Relaxed structures from a DFT study of amorphous Ni60Nb40

They can include metastable forms and reference structures, such as a clean host or a free molecule. Learned potentials proposed many of the starting structures, and made any amorphous part.

A host's cell (40 Nb and 60 Ni atoms), relaxed in r2SCAN with forces of up to 0.17 eV/Å left:
100
Lattice="11.0679 -0.1387 -0.0355 -0.1379 11.0524 0.0038 -0.0353 0.0043 11.0333" pbc="T T T"
Nb 5.288 5.796 0.137
Nb 10.062 1.91 0.225
Nb 7.417 1.294 0.633
Ni 10.911 10.618 0.573
Nb 4.686 8.827 0.682
Nb 2.31 6.627 0.825
Nb 7.02 4.118 0.936
Nb 9.17 8.348 0.993
Nb 2.361 10.717 0.978
Ni 7.144 9.912 1.281
Ni 5.163 0.257 1.357
Ni 6.655 7.5 1.422
Ni 0.965 8.652 1.375
Nb 9.73 4.52 1.462
Nb 1.368 3.928 1.688
Ni 4.136 4.276 1.772
Ni 0.95 1.401 2.01
Ni 3.3 1.897 1.964
Ni 10.805 6.582 2.22
Ni 8.321 6.279 2.417
Ni 4.544 6.674 2.487
Nb 9.6 0.334 2.608
Ni 5.603 2.421 2.627
Ni 8.102 2.613 2.706
Ni 3.174 8.732 2.799
Ni 5.563 9.106 3.042
Ni 10.501 2.728 3.114
Ni 10.417 8.889 3.057
Ni 6.52 4.748 3.217
Ni 2.637 5.321 3.218
Ni 7.968 8.934 3.246
Nb 4.017 -0.021 3.6
Nb 6.865 0.366 3.556
Nb 1.205 10.373 3.672
Ni 0.293 4.999 3.895
Nb 1.48 7.298 3.865
Nb 2.087 2.661 4.023
Nb 6.487 7.068 4.198
Nb 8.807 4.499 4.397
Nb 4.498 4.248 4.472
Nb 9.46 7.18 4.464
Ni 0.173 1.171 4.833
Ni 6.802 2.939 4.841
Ni 8.975 1.843 4.863
Ni 3.883 6.88 4.876
Ni 4.787 1.644 5.128
Nb 9.361 10.256 5.053
Ni 2.069 4.994 5.516
Ni 0.272 8.538 5.518
Ni 2.761 9.266 5.524
Ni 5.197 10.04 5.463
Ni 2.454 0.775 5.556
Ni 7.309 9.049 5.69
Ni 6.519 5.214 5.886
Nb 0.012 3.427 6.013
Ni 10.819 5.809 6.162
Nb 7.181 0.755 6.31
Ni 3.114 2.96 6.419
Nb 8.301 6.906 6.828
Nb 2.081 7.017 6.805
Nb 5.181 7.873 6.847
Ni 4.174 5.377 6.851
Nb 0.651 10.512 6.924
Ni 9.901 1.12 6.98
Nb 8.41 3.596 7.031
Nb 5.514 3.046 7.156
Nb 3.911 0.007 7.337
Ni 1.299 1.77 7.654
Ni 10.808 7.778 7.658
Nb 8.893 9.726 7.801
Ni 6.342 9.994 7.835
Ni 2.338 8.924 8.093
Nb 1.973 4.347 8.179
Nb 6.737 5.556 8.529
Ni 5.671 1.145 8.721
Ni 3.422 2.132 8.734
Ni 10.594 2.862 8.65
Nb 10.038 5.487 8.711
Nb 8.227 1.393 8.878
Ni 4.517 4.322 9.042
Ni 4.481 9.216 9.068
Ni 10.686 0.377 9.153
Nb 3.914 6.794 9.155
Ni 1.347 6.585 9.306
Ni 1.842 10.967 9.257
Ni 9.099 7.744 9.365
Ni 6.618 3.222 9.57
Nb 6.763 8.203 9.742
Nb 0.153 9.138 9.807
Ni 8.812 3.829 10.04
Ni 4.053 0.165 10.211
Ni 6.232 10.567 10.21
Nb 1.522 2.067 10.385
Ni 2.52 8.676 10.422
Ni 8.705 10.297 10.408
Ni 0.325 4.452 10.482
Ni 2.767 4.501 10.607
Ni 8.124 6.154 10.87
Ni 10.708 6.671 10.915
Nb 4.628 2.55 10.99

A host's cell (40 Nb and 60 Ni atoms), relaxed in r2SCAN with forces of up to 0.17 eV/Å left:
100
Lattice="10.8289 0.3283 -0.2934 0.3287 11.1698 0.2056 -0.2944 0.2072 11.2155" pbc="T T T"
Nb 2.708 0.819 0.027
Ni 8.248 4.107 0.001
Ni 8.998 6.494 0.119
Ni 3.803 9.528 0.096
Ni 0.408 6.977 0.358
Ni 6.556 5.885 0.607
Ni 4.232 4.877 0.683
Nb 7.031 1.386 0.928
Ni 4.522 2.441 1.004
Nb 10.631 4.606 0.995
Ni 3.054 7.452 1.028
Ni 9.404 8.913 0.958
Ni 2.263 3.268 1.25
Ni 5.183 11.264 1.417
Nb 0.498 1.37 1.63
Ni 5.337 8.512 1.679
Ni 7.361 10.013 1.657
Ni 9.617 11.354 1.723
Nb 1.04 8.85 1.945
Ni 9.009 2.73 2.028
Nb 6.41 3.845 2.162
Ni 8.511 5.181 2.169
Ni 10.268 7.126 2.342
Nb 7.736 7.478 2.278
Ni 3.269 10.078 2.341
Nb 1.97 5.678 2.383
Nb 4.971 6.041 2.772
Nb 2.999 1.244 3.074
Ni 3.8 3.737 3.076
Ni 5.418 1.766 3.185
Ni 7.446 0.413 3.366
Ni 1.196 10.652 3.489
Ni 1.339 3.271 3.576
Nb 9.436 9.69 3.562
Nb 5.593 10.231 3.609
Ni 9.78 1.174 3.655
Nb 3.587 7.934 3.743
Nb 10.283 5.228 3.993
Ni 7.586 2.69 4.141
Ni 6.254 7.893 4.114
Ni 7.276 5.505 4.261
Nb 0.852 7.643 4.627
Ni 8.99 7.387 4.66
Nb 2.611 5.265 4.901
Nb 5.498 3.845 5.034
Ni 9.601 3.113 5.179
Ni 7.629 9.667 5.197
Nb 0.915 1.408 5.347
Nb 2.868 10.009 5.33
Ni 3.254 2.69 5.435
Ni 5.017 6.269 5.407
Nb 5.681 0.834 5.545
Ni 0.298 10.112 5.554
Nb 8.707 0.65 5.903
Ni 1.042 3.721 6.167
Ni 3.071 7.429 6.255
Nb 7.09 7.274 6.414
Nb 5.237 9.104 6.386
Ni 3.182 0.552 6.633
Ni 7.366 2.713 6.612
Nb 8.45 4.942 6.559
Nb 9.724 8.968 6.673
Nb 0.212 6.034 6.844
Ni 3.46 4.773 7.08
Ni 1.374 8.526 7.298
Ni 5.956 4.873 7.365
Ni 7.61 10.154 7.556
Nb 10.215 2.785 7.665
Nb 4.875 2.643 7.775
Ni 4.867 6.914 7.813
Nb 1.034 10.879 7.809
Nb 2.15 2.329 8.106
Ni 8.864 7.106 8.057
Ni 5.309 11 8.157
Ni 3.671 9.015 8.428
Ni 1.422 4.644 8.544
Nb 7.114 1.145 8.597
Ni 2.558 6.863 8.58
Ni 9.649 11.174 8.71
Ni 7.708 3.681 8.782
Ni 6.268 8.62 8.774
Ni 0.239 7.14 9.115
Ni 3.156 11.134 9.25
Ni 4.213 5.215 9.328
Nb 9.816 5.157 9.33
Nb 6.96 6.207 9.356
Nb 8.973 8.874 9.702
Ni 0.498 0.8 9.757
Ni 4.638 1.456 10.019
Nb 1.523 9.031 10.07
Ni 3.069 3.359 10.2
Nb 5.698 3.67 10.395
Nb 4.471 7.458 10.401
Nb 9.182 2.176 10.477
Ni 0.65 3.118 10.45
Nb 5.762 10.347 10.524
Nb 1.81 5.607 10.728
Ni 8.229 11.034 10.865
Ni 10.598 10.707 11.001
Ni 6.894 8.319 11.147

A host's cell (40 Nb and 60 Ni atoms), relaxed in r2SCAN with forces of up to 0.15 eV/Å left:
100
Lattice="11.0931 0.1045 -0.128 0.1028 10.8263 0.1063 -0.1289 0.1047 11.2088" pbc="T T T"
Ni 4.862 3.609 0.135
Ni 9.068 9.917 0.053
Ni 3.114 7.968 0.284
Ni 9.489 3.37 0.401
Ni 1.941 10.056 0.416
Nb 0.512 1.854 0.484
Ni 5.539 7.76 0.529
Nb 7.428 5.179 0.622
Ni 8.192 7.677 0.688
Nb 3.118 1.41 0.928
Nb 10.81 8.068 0.882
Ni 2.377 3.909 1.111
Ni 6.807 9.731 1.176
Nb 5.642 1.235 1.287
Nb 8.467 1.115 1.406
Ni 1.803 6.314 1.351
Nb 4.367 5.658 1.58
Nb 11.112 4.681 1.836
Ni 6.543 3.32 2.04
Nb 4.173 9.492 2.122
Ni 1.748 8.54 2.284
Nb 0.231 10.697 2.304
Ni 8.94 9.339 2.384
Ni 8.743 4.088 2.605
Ni 4.141 3.278 2.685
Ni 10.284 2.273 2.819
Nb 6.448 7.812 2.813
Nb 9.069 6.73 3.015
Ni 6.764 5.405 3.061
Nb 1.714 2.357 3.344
Ni 2.361 4.905 3.311
Ni 0.562 6.651 3.418
Ni 4.191 0.833 3.451
Nb 6.73 10.529 3.724
Ni 7.749 2.092 3.763
Ni 2.357 10.317 3.76
Nb 3.119 7.259 3.854
Ni 9.216 0.251 3.978
Ni 4.731 5.369 4.134
Nb 11.012 9.008 4.135
Nb 5.585 2.73 4.566
Nb 0.112 4.468 4.689
Ni 8.504 8.742 4.699
Ni 4.58 9.074 4.663
Nb 8.18 4.602 4.889
Ni 0.381 0.551 4.98
Ni 9.651 2.482 5.072
Nb 6.456 6.919 5.413
Nb 3.103 4.111 5.613
Ni 5.064 0.314 5.719
Nb 2.818 1.23 5.659
Nb 9.972 6.719 5.805
Ni 1.471 6.779 5.778
Nb 2.233 9.197 6.037
Ni 6.589 9.301 5.983
Nb 7.604 0.616 6.21
Ni 3.994 6.576 6.193
Ni 0.803 2.622 6.271
Ni 5.674 4.701 6.332
Ni 10.054 9.945 6.36
Ni 7.578 3.096 6.62
Ni 9.933 4.169 6.851
Ni 5.208 2.332 7.075
Ni 7.951 5.59 7.211
Nb 9.8 1.429 7.285
Nb 8.272 8.184 7.449
Nb 4.684 8.788 7.42
Ni 1.055 0.209 7.467
Nb 1.103 5.027 7.64
Ni 3.603 0.248 7.813
Ni 2.742 2.623 7.817
Nb 0.157 8.259 7.886
Ni 5.919 6.662 7.991
Ni 2.509 7.06 8.001
Ni 6.095 10.684 8.19
Nb 3.931 4.838 8.427
Ni 10 6.175 8.498
Ni 7.369 1.783 8.567
Ni 8.642 10.339 8.725
Nb 6.434 4.143 8.798
Nb 0.451 2.479 8.893
Nb 9.027 3.893 9.214
Nb 2.312 9.262 9.185
Nb 4.766 1.878 9.512
Ni 7.767 6.391 9.547
Ni 4.278 7.641 9.553
Ni 2.234 0.918 9.705
Ni 9.532 8.18 9.748
Nb 6.798 8.691 9.814
Nb 10.961 10.496 9.877
Ni 9.186 1.482 10.101
Ni 2.573 3.306 10.12
Ni 0.832 7.245 10.149
Ni 6.852 0.414 10.349
Ni 5.448 5.883 10.364
Nb 0.554 4.829 10.531
Ni 2.924 5.769 10.533
Nb 4.512 10.156 10.63
Ni 7.081 2.826 10.906
Ni 9.566 6.06 11.046

A host's cell (40 Nb and 60 Ni atoms), relaxed in r2SCAN with forces of up to 0.18 eV/Å left:
100
Lattice="11.0814 -0.1556 -0.1095 -0.1545 11.1657 -0.0524 -0.1106 -0.0539 10.9481" pbc="T T T"
Ni 6.139 9.578 0.123
Nb 9.857 3.642 0.244
Ni 7.42 4.488 0.186
Nb 3.127 0.829 0.253
Nb 4.738 5.052 0.257
Ni 8.535 9.293 0.507
Nb 10.479 0.369 0.684
Ni 8.019 2.081 0.773
Nb 1.483 3.57 0.804
Nb 1.542 7.601 0.802
Ni 4.615 7.541 1.04
Ni 10.814 9.06 1.126
Ni 5.594 0.954 1.236
Nb 9.298 6.5 1.207
Ni 3.942 2.879 1.462
Ni 2.054 10.188 1.466
Ni 2.878 5.813 1.768
Ni 0.447 5.446 1.925
Ni 6.529 5.855 1.977
Nb 4.516 9.933 2.047
Nb 7.696 -0.062 2.136
Ni 1.277 1.37 2.186
Nb 6.914 8.209 2.256
Nb 6.27 3.093 2.395
Ni 8.472 4.399 2.51
Ni 2.657 8.247 2.921
Ni 0.165 7.63 2.966
Nb 10.611 3 3.11
Ni 4.57 4.843 3.068
Nb 9.41 9.183 3.115
Ni 10.249 0.478 3.247
Ni 8.335 2.037 3.346
Nb 3.523 1.1 3.48
Nb 2.401 3.567 3.483
Ni 8.405 6.731 3.644
Nb 1.082 10.126 3.657
Ni 5.994 0.831 3.811
Ni 10.344 5.486 3.816
Nb 4.617 7.284 3.864
Ni 6.329 9.606 4.129
Nb 1.846 5.996 4.168
Ni 3.951 10.011 4.419
Ni 4.934 2.994 4.595
Nb 6.611 5.099 4.632
Ni 8.274 -0.033 4.715
Ni 1.08 1.431 4.677
Ni 8.797 3.981 4.923
Ni 6.656 7.43 5.23
Ni 9.843 1.812 5.306
Ni 8.493 8.709 5.286
Ni 2.511 8.246 5.395
Ni 3.993 5.049 5.455
Nb -0.104 7.748 5.461
Nb 7.305 2.112 5.692
Nb 10.324 10.543 5.728
Ni 4.663 1.033 5.931
Ni 9.039 6.166 5.908
Nb 0.078 4.541 6.011
Nb 2.604 2.974 6.073
Ni 4.96 8.876 6.149
Nb 2.367 10.736 6.192
Nb 6.968 10.169 6.853
Ni 7.533 4.554 7.005
Nb 4.965 6.578 7.071
Nb 5.42 3.44 7.152
Nb 2.083 6.275 7.181
Nb 0.442 1.626 7.343
Ni 9.514 3.243 7.312
Ni 9.58 8.573 7.355
Ni 0.877 8.951 7.401
Ni 8.68 0.916 7.478
Nb 7.6 7.114 7.655
Ni 4.422 10.583 7.664
Ni 10.75 6.382 7.802
Ni 3.226 8.51 7.78
Ni 6.167 1.185 7.954
Nb 3.44 1.669 8.298
Ni 3.656 4.551 8.305
Ni 5.598 8.711 8.614
Ni 2.093 10.741 8.646
Nb 0.892 3.921 8.75
Nb 10.281 10.564 8.743
Ni 7.653 2.903 8.939
Ni 6.123 5.072 9.021
Nb 8.892 5.136 9.112
Ni 7.905 9.227 9.091
Ni 1.454 7.618 9.286
Ni 9.827 1.898 9.387
Ni 4.194 6.795 9.465
Nb 9.944 7.89 9.795
Ni 5.037 0.052 9.858
Ni 1.083 1.49 9.928
Nb 7.609 0.32 9.959
Ni 3.089 3.207 10.14
Nb 5.613 2.555 10.249
Ni 2.32 5.554 10.166
Nb 3.504 9.105 10.174
Ni 0.879 9.838 10.339
Ni 0.003 5.793 10.422
Nb 6.836 7.154 10.426
